Relaxed structures from a DFT study of Si on Mo's site paired with one Mo vacancy in Mo3Si (Pm-3n)

They can include metastable forms and reference structures, such as a clean host or a free molecule. Learned potentials proposed many of the starting structures, and made any amorphous part.

A periodic cell (Mo94Si33), relaxed in r2SCAN:
127
Lattice="9.7678 9.7678 0 9.7678 0 9.7678 9.7678 0 -9.7678" pbc="T T T"
Mo 8.548 0.009 -7.342
Mo 10.999 0.02 -7.331
Si 12.233 2.463 -7.317
Mo 13.431 4.888 -7.329
Mo 15.88 4.881 -7.326
Si 17.094 7.329 -7.328
Mo 9.787 2.459 -6.196
Mo 14.658 2.445 -6.097
Mo 14.652 7.326 -6.105
Mo 19.537 7.324 -6.107
Si 4.885 0.002 -4.885
Si 9.768 0.02 -4.906
Si 14.654 0.002 -4.88
Mo 7.33 1.221 -4.896
Mo 12.21 1.218 -4.888
Mo 12.212 3.678 -4.879
Mo 17.097 3.664 -4.878
Si 14.65 4.884 -4.886
Si 19.535 4.88 -4.869
Mo 12.211 6.113 -4.877
Mo 17.093 6.106 -4.886
Mo 17.095 8.548 -4.888
Mo 21.975 8.549 -4.885
Mo 9.768 2.445 -3.695
Mo 14.658 2.442 -3.66
Mo 14.647 7.33 -3.663
Mo 19.537 7.331 -3.663
Mo 8.549 0.003 -2.45
Si 7.327 2.446 -2.453
Mo 3.664 0.028 -2.445
Mo 6.106 0.007 -2.445
Mo 15.868 0.001 -2.435
Si 12.203 2.44 -2.444
Si 17.105 2.445 -2.425
Mo 8.549 4.885 -2.449
Mo 10.99 4.89 -2.445
Mo 13.427 4.889 -2.435
Mo 15.867 4.888 -2.443
Mo 18.3 4.884 -2.432
Mo 20.762 4.897 -2.429
Si 17.091 7.33 -2.446
Si 21.976 7.311 -2.421
Si 12.211 7.35 -2.428
Mo 20.755 9.759 -2.446
Mo 23.195 9.758 -2.437
Mo 4.875 2.434 -1.214
Mo 9.771 2.437 -1.238
Mo 14.646 2.437 -1.219
Mo 19.516 2.428 -1.182
Mo 9.772 7.332 -1.226
Mo 14.647 7.34 -1.219
Mo 19.526 7.309 -1.225
Mo 24.421 7.304 -1.223
Si 4.867 0.015 0
Mo 7.335 1.223 -0.002
Mo 12.211 1.188 -0.004
Mo 17.11 1.22 0.013
Mo 2.421 1.386 0.016
Mo 7.326 3.657 -0.003
Mo 12.211 3.66 -0.004
Mo 17.081 3.671 0.009
Si 19.555 4.839 0.002
Si 24.376 4.847 -0.004
Si 9.775 4.883 -0.006
Si 14.646 4.892 0.001
Mo 21.968 5.918 0.005
Mo 7.326 6.098 -0.004
Mo 12.206 6.132 -0.002
Mo 17.09 6.115 0.003
Mo 21.975 8.435 -0.001
Mo 26.857 8.535 0.001
Mo 17.094 8.551 -0.003
Mo 12.214 8.653 -0.002
Si 24.408 9.745 0.002
Si 9.786 9.762 -0.015
Si 19.552 9.75 -0.007
Si 19.482 2.32 1.197
Mo 4.886 2.433 1.211
Mo 9.771 2.44 1.213
Mo 14.649 2.437 1.214
Mo 9.774 7.334 1.224
Mo 14.649 7.338 1.22
Mo 19.529 7.316 1.23
Mo 24.425 7.302 1.223
Mo 3.684 0.011 2.448
Mo 6.113 0.005 2.443
Mo 8.552 0.003 2.44
Si 7.327 2.448 2.444
Si 12.207 2.44 2.436
Si 17.097 2.452 2.445
Mo 8.551 4.888 2.441
Mo 10.988 4.892 2.439
Mo 13.422 4.888 2.438
Mo 15.86 4.893 2.439
Mo 18.305 4.888 2.429
Si 17.094 7.326 2.442
Si 21.981 7.313 2.418
Si 12.212 7.353 2.422
Mo 20.757 9.759 2.437
Mo 23.195 9.762 2.438
Mo 25.632 9.761 2.435
Mo 20.763 4.919 2.467
Mo 9.77 2.444 3.66
Mo 14.647 2.443 3.663
Mo 14.65 7.328 3.662
Mo 19.534 7.331 3.663
Si 9.768 0.008 4.888
Mo 7.331 1.226 4.891
Mo 12.209 1.228 4.891
Mo 12.207 3.67 4.883
Mo 17.094 3.671 4.872
Si 14.651 4.885 4.883
Si 19.534 4.874 4.872
Mo 12.207 6.105 4.869
Mo 17.092 6.112 4.881
Mo 17.094 8.552 4.885
Mo 21.976 8.556 4.88
Mo 9.766 2.449 6.112
Mo 14.646 2.448 6.1
Mo 14.649 7.326 6.104
Mo 19.54 7.322 6.105
Mo 10.987 0.018 7.319
Mo 13.424 4.893 7.315
Mo 15.877 4.88 7.324
Si 17.089 7.324 7.324
Mo 18.309 9.765 7.328
Si 12.193 2.487 7.385

A periodic cell (Mo94Si33), relaxed in r2SCAN:
127
Lattice="9.7678 9.7678 0 9.7678 0 9.7678 9.7678 0 -9.7678" pbc="T T T"
Mo 10.987 0.012 -7.34
Mo 13.446 4.899 -7.334
Mo 15.876 4.892 -7.336
Si 17.091 7.331 -7.328
Mo 18.3 9.764 -7.334
Si 12.33 2.443 -7.235
Mo 9.742 2.443 -6.182
Mo 14.65 7.333 -6.113
Mo 19.535 7.321 -6.104
Si 9.766 0.013 -4.907
Mo 7.32 1.219 -4.896
Mo 12.197 1.22 -4.882
Mo 12.197 3.665 -4.882
Mo 17.101 3.658 -4.87
Si 14.651 4.848 -4.925
Si 19.534 4.875 -4.872
Mo 12.205 6.115 -4.892
Mo 17.095 6.109 -4.89
Mo 17.091 8.549 -4.885
Mo 21.973 8.537 -4.892
Mo 14.649 2.443 -3.857
Mo 9.753 2.442 -3.692
Mo 14.65 7.326 -3.667
Mo 19.534 7.33 -3.661
Mo 8.544 0.004 -2.452
Mo 10.983 0 -2.451
Si 12.217 2.442 -2.468
Mo 8.544 4.881 -2.452
Mo 10.983 4.885 -2.451
Mo 13.421 4.89 -2.47
Mo 15.87 4.89 -2.469
Mo 23.189 9.763 -2.47
Mo 25.637 9.763 -2.469
Mo 3.665 0.005 -2.433
Mo 6.106 0.007 -2.433
Si 7.316 2.442 -2.433
Si 17.081 2.442 -2.447
Mo 18.308 4.884 -2.434
Mo 20.761 4.879 -2.428
Si 12.207 7.327 -2.444
Si 17.091 7.324 -2.445
Si 21.974 7.325 -2.444
Mo 14.637 2.442 -1.348
Mo 9.767 2.442 -1.23
Mo 9.765 7.329 -1.223
Mo 14.649 7.328 -1.227
Mo 19.533 7.324 -1.223
Mo 24.417 7.324 -1.227
Mo 4.896 2.442 -1.115
Mo 19.52 2.442 -1.111
Si 4.889 0.014 0.015
Si 9.765 0.001 -0.004
Si 14.646 0.017 -0.029
Si 19.522 0.019 0.006
Mo 2.456 1.21 0.035
Mo 7.333 1.219 0.02
Mo 12.21 1.224 -0.015
Mo 17.061 1.219 -0.018
Mo 7.333 3.666 0.02
Mo 12.21 3.661 -0.015
Mo 17.061 3.666 -0.018
Mo 21.992 3.675 0.035
Si 4.888 4.87 0.015
Si 9.765 4.884 -0.005
Si 14.646 4.868 -0.029
Si 19.521 4.866 0.006
Mo 7.328 6.104 -0.004
Mo 12.206 6.098 -0.004
Mo 17.084 6.11 0
Mo 21.983 6.117 0.003
Mo 12.216 8.536 0.003
Mo 17.096 8.549 -0.004
Mo 26.852 8.543 0
Mo 21.974 8.554 -0.004
Mo 9.764 2.443 1.222
Mo 14.642 2.442 1.179
Si 19.883 2.442 1.24
Mo 9.766 7.327 1.225
Mo 14.649 7.31 1.216
Mo 19.534 7.326 1.225
Mo 24.417 7.343 1.216
Mo 4.899 2.442 1.389
Mo 10.988 0.002 2.442
Mo 13.425 0.006 2.438
Mo 15.858 0.002 2.428
Si 12.212 2.443 2.444
Si 17.114 2.442 2.409
Mo 8.555 4.887 2.448
Mo 10.988 4.883 2.442
Mo 13.425 4.879 2.438
Mo 15.857 4.883 2.428
Mo 18.299 4.889 2.433
Mo 20.755 4.873 2.428
Si 12.208 7.328 2.442
Si 17.091 7.322 2.44
Si 21.976 7.325 2.441
Mo 13.446 9.754 2.434
Mo 15.876 9.761 2.432
Mo 18.323 9.766 2.448
Si 7.294 2.443 2.49
Mo 9.774 2.443 3.684
Mo 14.654 2.443 3.657
Mo 14.65 7.32 3.654
Mo 19.535 7.332 3.664
Si 4.883 0.037 4.844
Si 9.766 0.01 4.896
Si 14.652 0.008 4.885
Mo 7.333 1.227 4.898
Mo 12.211 1.226 4.899
Mo 12.212 3.659 4.899
Mo 17.088 3.666 4.872
Si 14.652 4.877 4.885
Si 19.534 4.872 4.861
Mo 12.208 6.099 4.886
Mo 17.091 6.104 4.883
Mo 17.094 8.544 4.878
Mo 21.976 8.554 4.886
Mo 9.778 2.442 6.143
Mo 14.646 2.442 6.133
Mo 14.65 7.327 6.101
Mo 19.534 7.323 6.107
Mo 8.54 0.001 7.334
Mo 10.993 0.006 7.34
Mo 13.433 4.879 7.335
Mo 15.873 4.878 7.334
Si 17.091 7.328 7.323
Si 12.206 2.442 7.376

A periodic cell (Mo94Si33), relaxed in r2SCAN:
127
Lattice="9.7678 9.7678 0 9.7678 0 9.7678 9.7678 0 -9.7678" pbc="T T T"
Si 12.217 2.443 -7.361
Mo 13.438 4.893 -7.356
Mo 8.542 0.005 -7.338
Mo 15.882 4.888 -7.348
Si 17.095 7.327 -7.328
Mo 20.763 9.761 -7.338
Mo 9.785 2.443 -6.189
Mo 14.649 2.443 -6.225
Mo 14.652 7.327 -6.112
Mo 19.537 7.322 -6.106
Si 9.768 0.015 -4.906
Mo 7.335 1.213 -4.871
Mo 12.216 1.218 -4.91
Mo 12.216 3.667 -4.91
Mo 17.092 3.66 -4.888
Si 14.653 4.868 -4.911
Si 19.537 4.879 -4.873
Mo 12.213 6.106 -4.887
Mo 17.093 6.101 -4.885
Mo 17.095 8.543 -4.887
Mo 21.981 8.548 -4.887
Mo 9.768 2.443 -3.689
Mo 14.658 2.443 -3.699
Mo 14.652 7.313 -3.666
Mo 19.538 7.332 -3.664
Mo 10.992 0.004 -2.454
Si 12.213 2.443 -2.461
Mo 10.992 4.881 -2.454
Mo 13.439 9.759 -2.451
Mo 15.874 9.761 -2.454
Mo 8.555 0.001 -2.448
Mo 13.433 0.006 -2.449
Mo 15.87 0.006 -2.448
Si 7.296 2.443 -2.413
Si 17.104 2.443 -2.423
Mo 8.555 4.885 -2.448
Mo 13.433 4.88 -2.449
Mo 15.87 4.88 -2.448
Mo 18.309 4.883 -2.434
Mo 20.757 4.886 -2.429
Si 12.211 7.327 -2.443
Si 17.094 7.326 -2.442
Si 21.979 7.327 -2.443
Mo 9.776 2.443 -1.231
Mo 14.648 2.443 -1.226
Mo 9.769 7.326 -1.224
Mo 14.653 7.321 -1.227
Mo 19.537 7.327 -1.224
Mo 24.421 7.332 -1.227
Mo 19.53 2.443 -1.14
Si 4.884 0.043 -0.045
Si 9.77 0.004 -0.009
Si 14.654 0.006 0.003
Si 19.544 0.013 0.002
Mo 2.445 1.221 0.009
Mo 7.335 1.227 0.005
Mo 12.215 1.227 0.002
Mo 17.087 1.217 0.018
Mo 7.335 3.658 0.005
Mo 12.215 3.659 0.002
Mo 17.087 3.668 0.018
Mo 21.981 3.664 0.009
Si 9.77 4.881 -0.009
Si 14.654 4.879 0.004
Si 19.544 4.872 0.002
Mo 7.331 6.106 -0.008
Mo 12.21 6.098 -0.002
Mo 17.088 6.114 0.004
Mo 21.983 6.121 -0.005
Mo 12.215 8.532 -0.005
Mo 17.099 8.547 -0.008
Mo 26.855 8.539 0.004
Mo 21.978 8.555 -0.002
Mo 4.896 2.443 1.031
Mo 9.782 2.443 1.221
Mo 14.648 2.443 1.25
Si 19.383 2.443 1.22
Mo 9.77 7.324 1.224
Mo 14.653 7.33 1.217
Mo 19.538 7.329 1.224
Mo 24.421 7.324 1.217
Mo 8.551 0.001 2.442
Mo 10.989 0.003 2.443
Si 7.309 2.443 2.429
Mo 8.551 4.885 2.442
Mo 10.989 4.883 2.443
Mo 18.31 4.881 2.43
Mo 20.763 4.892 2.43
Si 12.212 7.329 2.439
Si 17.095 7.326 2.44
Si 21.98 7.324 2.439
Mo 13.438 9.76 2.412
Mo 15.882 9.765 2.42
Mo 13.427 0.009 2.454
Si 12.222 2.443 2.473
Si 17.063 2.443 2.479
Mo 13.427 4.876 2.454
Mo 15.863 4.888 2.451
Mo 25.631 9.765 2.451
Mo 9.768 2.443 3.675
Mo 14.652 7.326 3.656
Mo 19.537 7.331 3.662
Mo 14.644 2.443 3.783
Si 4.886 0.017 4.857
Si 9.769 0.006 4.895
Si 14.653 0.021 4.901
Mo 7.324 1.226 4.88
Mo 12.204 1.219 4.916
Mo 12.204 3.666 4.916
Mo 17.103 3.672 4.897
Si 14.653 4.864 4.901
Si 19.536 4.871 4.862
Mo 12.21 6.105 4.883
Mo 17.095 6.11 4.881
Mo 21.978 8.548 4.883
Mo 17.093 8.552 4.883
Mo 9.773 2.443 6.132
Mo 14.652 7.34 6.102
Mo 19.538 7.321 6.104
Mo 14.65 2.443 6.298
Mo 8.541 0.002 7.333
Mo 13.439 4.894 7.316
Mo 15.874 4.892 7.314
Si 17.094 7.327 7.325
Mo 20.757 9.767 7.339
Si 12.236 2.443 7.388
Si 14.652 4.843 9.723

A periodic cell (Mo94Si33), relaxed in r2SCAN:
127
Lattice="9.7678 9.7678 0 9.7678 0 9.7678 9.7678 0 -9.7678" pbc="T T T"
Mo 11.2 0.001 -7.356
Mo 8.664 0 -7.341
Si 12.286 2.408 -7.309
Mo 13.447 4.901 -7.328
Mo 15.881 4.896 -7.325
Si 17.119 7.348 -7.329
Mo 9.782 2.454 -6.18
Mo 14.672 2.453 -6.105
Mo 14.659 7.332 -6.111
Mo 19.558 7.318 -6.099
Si 9.792 0.017 -4.93
Mo 7.34 1.218 -4.906
Mo 12.206 1.211 -4.886
Mo 12.212 3.673 -4.895
Mo 17.096 3.665 -4.877
Si 14.65 4.886 -4.884
Si 19.537 4.877 -4.869
Mo 12.206 6.111 -4.891
Mo 17.097 6.107 -4.888
Mo 17.11 8.548 -4.893
Mo 21.968 8.548 -4.875
Mo 9.771 2.442 -3.69
Mo 14.649 2.443 -3.659
Mo 14.654 7.328 -3.669
Mo 19.535 7.33 -3.659
Mo 8.545 0 -2.455
Si 7.333 2.442 -2.457
Si 12.202 2.442 -2.453
Mo 8.547 4.882 -2.452
Mo 10.986 4.881 -2.451
Mo 6.106 0.002 -2.444
Mo 10.984 0 -2.435
Mo 13.421 0.001 -2.436
Mo 15.866 0.002 -2.443
Si 17.104 2.443 -2.427
Mo 13.428 4.883 -2.445
Mo 15.869 4.883 -2.445
Mo 18.308 4.884 -2.43
Mo 20.759 4.881 -2.426
Si 12.212 7.324 -2.446
Si 17.092 7.324 -2.444
Si 21.978 7.323 -2.441
Mo 13.429 9.767 -2.449
Mo 4.887 2.444 -1.23
Mo 9.766 2.437 -1.231
Mo 14.642 2.44 -1.221
Mo 9.769 7.32 -1.227
Mo 14.649 7.324 -1.229
Mo 19.534 7.324 -1.219
Mo 24.419 7.327 -1.219
Mo 19.527 2.445 -1.126
Si 9.74 0.002 0.013
Si 14.657 0.001 0.009
Mo 2.442 1.204 -0.001
Mo 7.304 1.226 -0.011
Mo 12.203 1.219 0.001
Mo 17.1 1.219 0.004
Mo 7.326 3.662 -0.003
Mo 12.207 3.655 -0.001
Mo 17.072 3.667 0.002
Mo 21.985 3.679 0.008
Si 9.768 4.878 -0.007
Si 14.648 4.887 -0.001
Si 19.523 4.856 0.016
Si 24.415 4.884 0
Mo 7.328 6.102 0
Mo 12.21 6.091 -0.004
Mo 17.087 6.113 0.002
Mo 21.977 6.119 0.006
Mo 12.212 8.534 -0.01
Mo 17.072 8.547 -0.009
Mo 26.867 8.539 0.003
Mo 21.968 8.555 0.001
Si 9.78 9.754 0.003
Si 14.616 9.765 0.038
Si 19.788 2.293 1.233
Mo 9.755 2.437 1.223
Mo 14.651 2.44 1.216
Mo 4.904 2.451 1.216
Mo 9.792 7.315 1.221
Mo 14.656 7.318 1.225
Mo 19.521 7.331 1.227
Mo 24.425 7.331 1.222
Mo 5.915 0 2.442
Mo 8.428 -0.001 2.444
Mo 10.953 0 2.444
Mo 13.426 0.003 2.443
Mo 15.905 0 2.434
Si 7.316 2.42 2.447
Si 12.201 2.433 2.449
Si 17.144 2.437 2.422
Mo 8.553 4.884 2.443
Mo 10.989 4.885 2.445
Mo 13.429 4.875 2.443
Mo 15.863 4.876 2.438
Mo 18.307 4.896 2.44
Mo 20.762 4.872 2.429
Si 17.073 7.346 2.44
Si 21.972 7.332 2.441
Si 12.249 7.363 2.442
Mo 9.756 2.438 3.678
Mo 14.661 2.439 3.659
Mo 14.658 7.319 3.659
Mo 19.523 7.336 3.662
Si 4.843 -0.001 4.844
Si 9.742 0.008 4.876
Si 14.659 0.001 4.872
Mo 7.303 1.226 4.897
Mo 12.203 1.22 4.889
Mo 12.206 3.657 4.892
Mo 17.093 3.667 4.868
Si 14.649 4.886 4.883
Si 19.535 4.873 4.866
Mo 12.211 6.096 4.885
Mo 17.092 6.106 4.883
Mo 17.071 8.545 4.89
Mo 21.971 8.552 4.88
Mo 9.767 2.439 6.138
Mo 14.647 2.44 6.098
Mo 14.646 7.325 6.11
Mo 19.535 7.324 6.102
Mo 8.537 -0.001 7.335
Mo 10.992 0.001 7.321
Si 12.195 2.442 7.348
Mo 13.433 4.884 7.328
Mo 15.874 4.883 7.325
Si 17.091 7.325 7.325

A periodic cell (Mo94Si33), relaxed in r2SCAN:
127
Lattice="9.7678 9.7678 0 9.7678 0 9.7678 9.7678 0 -9.7678" pbc="T T T"
Mo 8.337 0.003 -7.357
Mo 10.873 0.003 -7.342
Si 12.16 2.439 -7.346
Mo 13.442 4.878 -7.33
Mo 15.876 4.878 -7.326
Si 17.055 7.365 -7.326
Mo 9.755 2.456 -6.181
Mo 14.644 2.441 -6.11
Mo 14.646 7.321 -6.11
Mo 19.515 7.321 -6.1
Si 4.926 0.002 -4.924
Si 9.745 0.02 -4.931
Mo 7.331 1.213 -4.886
Mo 12.197 1.22 -4.906
Mo 12.212 3.669 -4.9
Mo 17.098 3.659 -4.876
Si 14.655 4.888 -4.885
Si 19.536 4.88 -4.87
Mo 12.212 6.109 -4.885
Mo 17.094 6.098 -4.883
Mo 17.105 8.55 -4.875
Mo 21.963 8.55 -4.893
Mo 9.766 2.445 -3.691
Mo 14.657 2.443 -3.67
Mo 14.659 7.327 -3.659
Mo 19.538 7.333 -3.66
Mo 10.992 0.002 -2.455
Si 7.335 2.445 -2.453
Si 12.204 2.445 -2.458
Mo 8.551 4.883 -2.452
Mo 10.989 4.885 -2.453
Mo 3.671 0.004 -2.443
Mo 6.116 0.003 -2.437
Mo 8.552 0.003 -2.436
Mo 13.431 0.004 -2.445
Mo 15.875 0.001 -2.449
Si 17.109 2.444 -2.421
Mo 13.43 4.885 -2.444
Mo 15.872 4.886 -2.441
Mo 18.314 4.884 -2.427
Mo 20.765 4.886 -2.431
Si 12.214 7.328 -2.443
Si 17.095 7.325 -2.441
Si 21.981 7.327 -2.444
Mo 4.895 2.442 -1.221
Mo 9.771 2.439 -1.231
Mo 14.65 2.446 -1.23
Mo 9.768 7.322 -1.227
Mo 14.654 7.329 -1.219
Mo 19.539 7.326 -1.22
Mo 24.424 7.327 -1.229
Mo 19.545 2.447 -1.126
Si 4.88 0.003 0.008
Si 9.796 0.004 0.012
Si 14.689 -0.001 0.037
Mo 2.437 1.221 0.004
Mo 7.334 1.222 0.001
Mo 12.233 1.229 -0.011
Mo 17.095 1.206 -0.002
Mo 7.33 3.658 -0.001
Mo 12.211 3.664 -0.003
Mo 17.088 3.681 0.007
Mo 22.001 3.67 0.002
Si 4.889 4.889 -0.002
Si 9.769 4.881 -0.008
Si 14.657 4.886 -0.001
Si 19.55 4.858 0.016
Mo 7.327 6.094 -0.004
Mo 12.209 6.104 -0.001
Mo 17.095 6.122 0.006
Mo 21.985 6.115 0.001
Mo 12.206 8.541 0.002
Mo 22 8.549 -0.01
Mo 26.861 8.536 -0.011
Mo 17.105 8.557 0.001
Si 9.756 9.756 0.002
Si 19.285 2.294 1.233
Mo 4.886 2.442 1.215
Mo 9.782 2.439 1.222
Mo 14.633 2.453 1.216
Mo 9.745 7.317 1.221
Mo 14.648 7.333 1.221
Mo 19.551 7.333 1.226
Mo 24.416 7.321 1.224
Mo 3.632 0.002 2.433
Mo 6.111 0.005 2.443
Mo 8.584 0.002 2.443
Mo 11.108 0.002 2.443
Mo 13.621 0.003 2.442
Si 7.336 2.436 2.448
Si 12.22 2.422 2.446
Mo 8.548 4.887 2.444
Mo 10.984 4.886 2.443
Mo 13.424 4.898 2.442
Mo 15.858 4.903 2.439
Mo 18.31 4.874 2.428
Mo 20.765 4.898 2.44
Si 17.101 7.334 2.44
Si 22 7.348 2.44
Si 12.186 7.351 2.438
Si 17.018 2.41 2.458
Mo 9.781 2.44 3.677
Mo 14.633 2.455 3.662
Mo 14.646 7.334 3.656
Mo 19.55 7.338 3.661
Si 4.878 0.003 4.872
Si 9.795 0.011 4.875
Mo 7.333 1.222 4.888
Mo 12.234 1.228 4.897
Mo 12.209 3.667 4.891
Mo 17.093 3.675 4.872
Si 14.655 4.888 4.883
Si 19.538 4.875 4.865
Mo 12.208 6.109 4.879
Mo 17.099 6.113 4.876
Mo 22.002 8.547 4.889
Mo 17.102 8.554 4.88
Mo 9.77 2.442 6.138
Mo 14.655 2.445 6.108
Mo 14.651 7.331 6.099
Mo 19.538 7.327 6.102
Mo 8.545 0.003 7.32
Mo 10.999 0.002 7.334
Si 12.201 2.446 7.341
Mo 13.436 4.885 7.323
Mo 15.877 4.886 7.323
Si 17.093 7.326 7.321
